Relaxed structures from a DFT study of As on Ge's site at the 90° Shockley partial in Ge (Fd-3m)

They can include metastable forms and reference structures, such as a clean host or a free molecule. Learned potentials proposed many of the starting structures, and made any amorphous part.

The host alone in the dipole's cell (Ge576), relaxed in r2SCAN:
576
Lattice="19.6782 -19.7375 0.0104 21.9969 19.7375 -0.0297 0 0 16.0607" pbc="T T T"
Ge 20.504 -16.855 0.015
Ge 22.786 -16.017 0.013
Ge 15.735 -13.564 0.012
Ge 22.695 -13.559 0.009
Ge 18.054 -12.736 0.013
Ge 24.974 -12.694 0.007
Ge 11.008 -10.296 0.016
Ge 18.022 -10.269 0.009
Ge 24.948 -10.251 0.003
Ge 20.344 -9.45 0.007
Ge 20.375 -6.987 0.008
Ge 27.269 -6.993 -0.006
Ge 15.732 -6.159 0.002
Ge 22.7 -6.163 0.003
Ge 29.576 -6.193 0.017
Ge 8.612 -6.144 0.009
Ge 15.835 -3.689 0.002
Ge 22.806 -3.701 0.004
Ge 29.611 -3.747 0.025
Ge 3.828 -2.877 0.021
Ge 18.208 -2.879 0.002
Ge 25.138 -2.877 -0.006
Ge 18.523 -0.426 0.009
Ge 1.127 0.415 0.031
Ge 20.857 0.418 -0.011
Ge 35.526 2.82 0.003
Ge 7.673 2.918 -0.005
Ge 21.153 2.87 0.001
Ge 14.358 3.019 0.016
Ge 30.621 3.585 0.038
Ge 23.5 3.702 -0.001
Ge 37.827 3.707 -0.005
Ge 16.661 3.765 0.003
Ge 30.65 6.088 0.013
Ge 16.721 6.201 0.006
Ge 23.609 6.164 -0.002
Ge 32.998 6.935 -0.011
Ge 19.027 7.006 -0.002
Ge 25.951 6.974 0
Ge 25.982 9.444 -0.003
Ge 12.159 9.457 -0.014
Ge 19.047 9.454 0.001
Ge 14.458 10.254 0.023
Ge 21.35 10.282 -0.007
Ge 28.315 10.26 0.009
Ge 21.314 12.739 -0.009
Ge 28.289 12.739 -0.005
Ge 16.719 13.507 -0.015
Ge 23.618 13.565 -0.011
Ge 23.522 16.025 -0.013
Ge 18.893 16.835 -0.016
Ge 3.493 -0.413 0.081
Ge 7.95 0.45 0.072
Ge 14.432 12.687 0.056
Ge 31.921 -2.986 0.153
Ge 13.926 0.641 0.274
Ge 32.482 -0.643 0.681
Ge 11.606 0.648 1.304
Ge 34.792 -0.632 1.723
Ge 11.043 3.001 1.84
Ge 12.198 -6.082 1.943
Ge 12.234 -3.577 1.875
Ge 24.341 0.406 1.937
Ge 8.716 7.067 1.937
Ge 17.046 -16.853 2.022
Ge 19.34 -16.014 2.024
Ge 19.235 -13.557 2.018
Ge 26.124 -13.527 1.999
Ge 14.505 -12.795 2.018
Ge 21.537 -12.731 2.015
Ge 14.502 -10.298 2.01
Ge 21.504 -10.274 2.011
Ge 28.377 -10.249 1.982
Ge 16.841 -9.463 2.019
Ge 30.69 -9.495 2.002
Ge 9.839 -9.437 2.025
Ge 23.807 -9.439 2.012
Ge 30.683 -7.077 2.009
Ge 16.876 -6.983 2.022
Ge 23.835 -6.987 2.01
Ge 9.844 -6.926 2.012
Ge 19.221 -6.17 2.017
Ge 26.145 -6.169 2.003
Ge 5.033 -3.688 2.034
Ge 19.328 -3.702 2.021
Ge 26.237 -3.715 2.005
Ge 35.221 -3.02 2.009
Ge 21.678 -2.875 2.009
Ge 28.55 -2.912 2.041
Ge 7.355 -2.826 2.043
Ge 14.679 -2.816 1.987
Ge 21.969 -0.42 1.99
Ge 28.807 -0.45 1.959
Ge 17.493 0.424 2.038
Ge 39.367 0.42 1.987
Ge 4.264 2.887 2.014
Ge 17.719 2.881 2.015
Ge 24.659 2.86 1.994
Ge 34.173 3.531 1.999
Ge 27.054 3.645 1.989
Ge 20.041 3.705 2.01
Ge 6.509 3.768 1.98
Ge 13.272 3.897 1.997
Ge 27.129 6.127 1.996
Ge 34.16 6.053 1.992
Ge 20.146 6.163 2.006
Ge 13.299 6.303 2.01
Ge 29.491 6.921 2.037
Ge 15.609 7.034 2.014
Ge 22.466 6.995 2.004
Ge 29.507 9.426 2.014
Ge 15.611 9.461 2.025
Ge 22.499 9.457 2.004
Ge 17.903 10.28 2.008
Ge 24.82 10.28 2.002
Ge 17.864 12.724 2.007
Ge 24.794 12.747 2
Ge 20.151 13.556 2
Ge 27.115 13.581 2.002
Ge 20.05 16.006 1.992
Ge 22.328 16.847 1.992
Ge 22.016 19.31 2.002
Ge 32.97 -6.282 2.102
Ge 15.178 -0.385 2.085
Ge 4.668 0.435 2.088
Ge 31.712 2.762 2.113
Ge 32.956 -3.859 2.161
Ge 7.083 -0.355 2.196
Ge 31.101 0.354 2.415
Ge 11.741 -0.357 3.608
Ge 35.758 0.352 3.826
Ge 11.13 -2.765 3.91
Ge 38.173 -0.438 3.935
Ge 27.665 0.381 3.938
Ge 9.887 3.854 3.861
Ge 9.873 6.277 3.921
Ge 20.513 -16.85 4.031
Ge 22.791 -16.009 4.032
Ge 15.727 -13.584 4.02
Ge 22.691 -13.559 4.023
Ge 18.048 -12.75 4.023
Ge 24.978 -12.728 4.016
Ge 11.006 -10.304 4.027
Ge 18.022 -10.283 4.021
Ge 24.939 -10.284 4.015
Ge 20.344 -9.46 4.019
Ge 27.232 -9.466 3.998
Ge 13.335 -9.429 4.009
Ge 20.377 -6.998 4.018
Ge 27.234 -7.039 4.009
Ge 13.351 -6.923 3.985
Ge 29.544 -6.307 4.012
Ge 22.697 -6.166 4.016
Ge 8.682 -6.056 4.031
Ge 15.714 -6.131 4.027
Ge 29.571 -3.902 4.026
Ge 36.333 -3.772 4.043
Ge 22.802 -3.709 4.013
Ge 15.789 -3.649 4.034
Ge 8.669 -3.534 4.023
Ge 3.798 -2.887 4.031
Ge 18.184 -2.864 4.029
Ge 25.124 -2.885 4.007
Ge 3.474 -0.423 4.036
Ge 25.351 -0.427 3.984
Ge 1.148 0.425 4.011
Ge 20.875 0.416 4.033
Ge 28.164 2.813 4.036
Ge 35.487 2.823 3.98
Ge 14.293 2.908 3.982
Ge 21.166 2.871 4.014
Ge 7.622 3.016 4.015
Ge 16.606 3.711 4.018
Ge 23.515 3.699 4.002
Ge 37.809 3.685 3.989
Ge 16.698 6.165 4.02
Ge 23.622 6.166 4.006
Ge 32.998 6.924 4.011
Ge 19.008 6.983 4.012
Ge 25.967 6.98 4.001
Ge 12.16 7.071 4.014
Ge 19.036 9.435 4.011
Ge 12.153 9.49 4.021
Ge 26.001 9.46 4.004
Ge 14.466 10.244 4.041
Ge 21.339 10.27 4.012
Ge 28.34 10.295 4.013
Ge 21.304 12.728 4.008
Ge 28.337 12.792 4.005
Ge 16.717 13.523 4.024
Ge 23.607 13.554 4.005
Ge 23.501 16.011 3.999
Ge 18.899 16.847 3.998
Ge 18.502 -0.41 4.086
Ge 14.035 0.446 4.064
Ge 30.609 3.574 4.148
Ge 30.644 6.08 4.08
Ge 14.448 12.665 4.075
Ge 31.8 -3.005 4.182
Ge 8.049 0.627 4.3
Ge 31.237 -0.653 4.718
Ge 10.359 0.64 5.341
Ge 28.918 -0.646 5.749
Ge 39.348 0.41 5.942
Ge 10.922 2.981 5.87
Ge 17.017 -16.864 6.032
Ge 19.32 -16.028 6.036
Ge 19.223 -13.568 6.034
Ge 26.123 -13.511 6.039
Ge 14.553 -12.742 6.028
Ge 21.528 -12.743 6.032
Ge 14.527 -10.263 6.014
Ge 21.492 -10.285 6.03
Ge 28.385 -10.259 6
Ge 23.796 -9.458 6.022
Ge 30.684 -9.462 6.037
Ge 9.837 -9.444 6.037
Ge 16.861 -9.447 6.026
Ge 16.891 -6.977 6.023
Ge 23.817 -7.01 6.025
Ge 30.678 -7.041 6.045
Ge 9.843 -6.938 6.034
Ge 19.233 -6.167 6.024
Ge 26.122 -6.205 6.017
Ge 12.192 -6.091 6.01
Ge 26.182 -3.769 6.02
Ge 5.014 -3.71 6.028
Ge 19.343 -3.705 6.024
Ge 12.221 -3.587 5.985
Ge 28.485 -3.024 6.007
Ge 21.691 -2.874 6.022
Ge 35.169 -2.921 6.028
Ge 7.316 -2.823 6.02
Ge 34.892 -0.453 5.952
Ge 21.986 -0.422 6.034
Ge 24.32 0.423 6.014
Ge 4.27 2.9 6.028
Ge 17.706 2.873 6.028
Ge 24.635 2.875 6.021
Ge 13.232 3.742 5.998
Ge 20.038 3.698 6.019
Ge 27.008 3.686 6.02
Ge 34.314 3.664 6.025
Ge 6.52 3.792 6.043
Ge 34.23 6.141 6.014
Ge 13.267 6.188 6.006
Ge 20.143 6.159 6.02
Ge 27.11 6.156 6.021
Ge 8.732 7.046 5.956
Ge 15.574 6.989 6.028
Ge 22.467 6.984 6.015
Ge 15.593 9.429 6.045
Ge 22.498 9.446 6.016
Ge 29.497 9.451 6.029
Ge 17.895 10.247 6.02
Ge 24.82 10.266 6.014
Ge 17.868 12.69 6.016
Ge 24.788 12.733 6.01
Ge 20.147 13.556 6.014
Ge 27.106 13.561 6.011
Ge 20.056 16.014 6.01
Ge 22.337 16.852 6.008
Ge 22.036 19.319 5.981
Ge 32.977 -6.268 6.088
Ge 32.953 -3.846 6.142
Ge 14.634 -2.815 6.067
Ge 6.803 -0.384 6.129
Ge 4.5 0.432 6.067
Ge 17.322 0.429 6.095
Ge 31.991 2.8 6.138
Ge 29.465 6.963 6.053
Ge 14.895 -0.347 6.203
Ge 32.613 0.387 6.433
Ge 10.228 -0.39 7.62
Ge 10.851 -2.802 7.916
Ge 27.948 0.343 7.85
Ge 36.038 0.381 7.925
Ge 9.889 3.841 7.911
Ge 20.504 -16.855 8.045
Ge 22.785 -16.018 8.044
Ge 15.735 -13.564 8.042
Ge 22.695 -13.56 8.04
Ge 18.054 -12.736 8.044
Ge 24.974 -12.693 8.037
Ge 11.008 -10.296 8.046
Ge 18.022 -10.269 8.04
Ge 24.948 -10.251 8.034
Ge 13.345 -9.454 8.024
Ge 20.344 -9.45 8.038
Ge 27.249 -9.434 8.008
Ge 13.378 -6.966 8.001
Ge 20.375 -6.987 8.038
Ge 27.269 -6.994 8.025
Ge 15.732 -6.159 8.032
Ge 22.7 -6.163 8.034
Ge 29.576 -6.192 8.047
Ge 8.611 -6.144 8.04
Ge 36.322 -3.796 8.011
Ge 8.527 -3.668 8.028
Ge 15.834 -3.689 8.033
Ge 22.806 -3.701 8.035
Ge 18.207 -2.879 8.032
Ge 25.138 -2.877 8.025
Ge 18.523 -0.426 8.04
Ge 25.522 -0.433 7.958
Ge 38.341 -0.435 7.986
Ge 20.857 0.418 8.02
Ge 28.209 2.812 7.986
Ge 35.525 2.819 8.034
Ge 7.673 2.918 8.026
Ge 21.153 2.87 8.031
Ge 14.358 3.019 8.046
Ge 23.5 3.702 8.03
Ge 37.827 3.707 8.025
Ge 16.661 3.764 8.033
Ge 30.65 6.088 8.044
Ge 16.721 6.201 8.036
Ge 23.609 6.164 8.029
Ge 9.865 6.263 7.965
Ge 32.999 6.935 8.019
Ge 12.164 7.037 8.008
Ge 19.026 7.007 8.029
Ge 25.951 6.974 8.031
Ge 25.982 9.444 8.028
Ge 12.159 9.457 8.016
Ge 19.047 9.454 8.031
Ge 21.35 10.282 8.023
Ge 28.315 10.26 8.039
Ge 21.314 12.739 8.021
Ge 28.289 12.739 8.026
Ge 16.719 13.507 8.015
Ge 23.618 13.565 8.019
Ge 23.521 16.025 8.017
Ge 18.893 16.835 8.015
Ge 29.611 -3.747 8.055
Ge 3.827 -2.877 8.051
Ge 3.493 -0.413 8.112
Ge 1.126 0.415 8.062
Ge 7.949 0.45 8.102
Ge 30.621 3.585 8.069
Ge 14.458 10.255 8.053
Ge 14.432 12.687 8.087
Ge 31.921 -2.986 8.183
Ge 13.925 0.641 8.305
Ge 32.482 -0.644 8.711
Ge 11.605 0.649 9.334
Ge 34.792 -0.632 9.753
Ge 12.234 -3.577 9.905
Ge 11.044 3.002 9.871
Ge 19.235 -13.557 10.048
Ge 26.124 -13.526 10.029
Ge 14.505 -12.795 10.048
Ge 21.537 -12.731 10.045
Ge 14.502 -10.298 10.041
Ge 21.504 -10.274 10.042
Ge 28.377 -10.249 10.012
Ge 16.841 -9.463 10.05
Ge 30.69 -9.495 10.032
Ge 23.807 -9.439 10.043
Ge 30.683 -7.076 10.039
Ge 23.835 -6.987 10.041
Ge 9.844 -6.927 10.042
Ge 19.221 -6.17 10.047
Ge 26.145 -6.169 10.033
Ge 12.198 -6.082 9.973
Ge 26.237 -3.715 10.035
Ge 35.221 -3.02 10.04
Ge 21.677 -2.875 10.04
Ge 14.679 -2.816 10.018
Ge 21.969 -0.42 10.02
Ge 28.808 -0.45 9.99
Ge 24.341 0.407 9.967
Ge 39.367 0.42 10.017
Ge 4.264 2.886 10.045
Ge 17.719 2.881 10.046
Ge 24.658 2.86 10.024
Ge 34.172 3.531 10.03
Ge 27.053 3.645 10.019
Ge 20.041 3.706 10.041
Ge 6.509 3.769 10.011
Ge 13.273 3.898 10.027
Ge 27.128 6.127 10.026
Ge 34.16 6.053 10.023
Ge 20.146 6.163 10.037
Ge 13.299 6.303 10.041
Ge 15.609 7.035 10.044
Ge 22.465 6.995 10.035
Ge 8.716 7.067 9.967
Ge 29.507 9.426 10.044
Ge 22.499 9.457 10.034
Ge 17.903 10.28 10.038
Ge 24.82 10.28 10.032
Ge 17.864 12.724 10.037
Ge 24.794 12.747 10.03
Ge 20.151 13.555 10.03
Ge 27.114 13.581 10.033
Ge 20.05 16.006 10.022
Ge 22.328 16.847 10.023
Ge 22.015 19.31 10.032
Ge 17.046 -16.853 10.052
Ge 19.34 -16.014 10.054
Ge 9.839 -9.437 10.056
Ge 16.876 -6.983 10.052
Ge 32.97 -6.281 10.132
Ge 5.033 -3.688 10.064
Ge 19.328 -3.702 10.051
Ge 28.55 -2.912 10.072
Ge 7.355 -2.827 10.073
Ge 15.178 -0.385 10.116
Ge 4.668 0.435 10.118
Ge 17.493 0.424 10.069
Ge 31.712 2.762 10.144
Ge 29.491 6.921 10.068
Ge 15.611 9.462 10.056
Ge 32.956 -3.858 10.192
Ge 7.083 -0.356 10.227
Ge 31.102 0.353 10.445
Ge 11.741 -0.357 11.638
Ge 11.131 -2.765 11.94
Ge 35.759 0.351 11.857
Ge 9.888 3.854 11.892
Ge 24.978 -12.728 12.047
Ge 24.939 -10.284 12.045
Ge 20.344 -9.46 12.049
Ge 27.232 -9.466 12.028
Ge 13.335 -9.429 12.039
Ge 20.377 -6.998 12.049
Ge 27.234 -7.039 12.039
Ge 13.351 -6.923 12.016
Ge 29.544 -6.307 12.043
Ge 22.697 -6.166 12.047
Ge 22.802 -3.709 12.043
Ge 25.125 -2.884 12.038
Ge 25.351 -0.427 12.014
Ge 38.173 -0.438 11.965
Ge 1.148 0.425 12.041
Ge 27.665 0.381 11.968
Ge 35.487 2.823 12.01
Ge 14.294 2.908 12.012
Ge 21.166 2.871 12.044
Ge 7.622 3.016 12.045
Ge 16.606 3.711 12.048
Ge 23.515 3.699 12.033
Ge 37.809 3.685 12.019
Ge 23.622 6.166 12.036
Ge 9.873 6.277 11.952
Ge 32.998 6.923 12.041
Ge 19.008 6.983 12.043
Ge 25.967 6.98 12.031
Ge 12.16 7.072 12.045
Ge 19.036 9.435 12.041
Ge 26.001 9.46 12.034
Ge 21.339 10.27 12.042
Ge 28.34 10.295 12.043
Ge 21.304 12.728 12.039
Ge 28.337 12.792 12.035
Ge 23.607 13.554 12.036
Ge 23.501 16.011 12.029
Ge 18.9 16.847 12.029
Ge 20.513 -16.85 12.061
Ge 22.791 -16.01 12.062
Ge 15.727 -13.584 12.051
Ge 22.691 -13.559 12.053
Ge 18.048 -12.75 12.053
Ge 11.006 -10.304 12.058
Ge 18.022 -10.283 12.051
Ge 8.682 -6.056 12.061
Ge 15.714 -6.131 12.057
Ge 29.571 -3.902 12.056
Ge 36.334 -3.772 12.074
Ge 15.789 -3.649 12.065
Ge 8.67 -3.534 12.053
Ge 3.798 -2.887 12.061
Ge 18.184 -2.864 12.06
Ge 3.474 -0.423 12.067
Ge 18.502 -0.41 12.116
Ge 14.035 0.446 12.094
Ge 20.875 0.416 12.063
Ge 28.164 2.813 12.066
Ge 30.644 6.08 12.11
Ge 16.699 6.165 12.05
Ge 12.153 9.49 12.051
Ge 14.466 10.244 12.071
Ge 14.448 12.666 12.106
Ge 16.718 13.523 12.055
Ge 31.8 -3.005 12.212
Ge 30.609 3.574 12.179
Ge 8.05 0.628 12.33
Ge 31.238 -0.652 12.749
Ge 10.36 0.64 13.372
Ge 28.918 -0.646 13.779
Ge 10.922 2.982 13.901
Ge 14.527 -10.263 14.044
Ge 28.385 -10.259 14.031
Ge 26.122 -6.205 14.047
Ge 12.192 -6.091 14.04
Ge 26.182 -3.768 14.05
Ge 12.221 -3.588 14.015
Ge 28.485 -3.023 14.037
Ge 7.317 -2.823 14.05
Ge 34.893 -0.453 13.982
Ge 24.32 0.423 14.044
Ge 39.348 0.41 13.972
Ge 13.232 3.743 14.029
Ge 20.038 3.697 14.049
Ge 34.23 6.141 14.044
Ge 13.267 6.188 14.036
Ge 20.143 6.159 14.05
Ge 8.732 7.046 13.987
Ge 22.468 6.984 14.045
Ge 22.498 9.446 14.046
Ge 24.82 10.266 14.044
Ge 17.868 12.69 14.047
Ge 24.788 12.733 14.04
Ge 20.147 13.556 14.044
Ge 27.107 13.561 14.041
Ge 20.057 16.014 14.04
Ge 22.338 16.852 14.039
Ge 22.036 19.319 14.012
Ge 17.017 -16.864 14.063
Ge 19.32 -16.028 14.067
Ge 19.223 -13.568 14.065
Ge 26.123 -13.511 14.069
Ge 14.553 -12.742 14.058
Ge 21.528 -12.743 14.063
Ge 21.492 -10.285 14.06
Ge 23.796 -9.458 14.053
Ge 30.684 -9.462 14.067
Ge 9.837 -9.444 14.067
Ge 16.861 -9.447 14.056
Ge 16.891 -6.977 14.053
Ge 23.817 -7.01 14.055
Ge 30.679 -7.041 14.075
Ge 9.843 -6.938 14.064
Ge 32.978 -6.267 14.118
Ge 19.233 -6.167 14.055
Ge 5.015 -3.71 14.058
Ge 19.343 -3.705 14.054
Ge 21.691 -2.874 14.053
Ge 35.17 -2.921 14.059
Ge 14.634 -2.815 14.098
Ge 21.986 -0.421 14.064
Ge 4.5 0.432 14.098
Ge 17.322 0.429 14.126
Ge 4.27 2.9 14.058
Ge 17.706 2.873 14.058
Ge 24.636 2.875 14.051
Ge 27.008 3.686 14.051
Ge 34.314 3.664 14.055
Ge 6.521 3.792 14.073
Ge 27.11 6.156 14.051
Ge 15.574 6.989 14.059
Ge 29.465 6.963 14.083
Ge 15.594 9.429 14.075
Ge 29.497 9.452 14.059
Ge 17.895 10.247 14.05
Ge 32.953 -3.845 14.172
Ge 6.803 -0.384 14.159
Ge 14.896 -0.347 14.233
Ge 31.991 2.8 14.168
Ge 32.614 0.387 14.463
Ge 10.229 -0.39 15.651
Ge 10.851 -2.803 15.946
Ge 27.948 0.343 15.88
Ge 9.889 3.842 15.942
Ge 27.249 -9.433 16.039
Ge 13.378 -6.966 16.031
Ge 36.322 -3.796 16.041
Ge 25.522 -0.432 15.988
Ge 38.342 -0.435 16.016
Ge 36.039 0.381 15.955
Ge 28.209 2.812 16.016
Ge 9.865 6.263 15.996
Ge 12.164 7.037 16.039
Ge 13.345 -9.455 16.054
Ge 8.528 -3.668 16.058
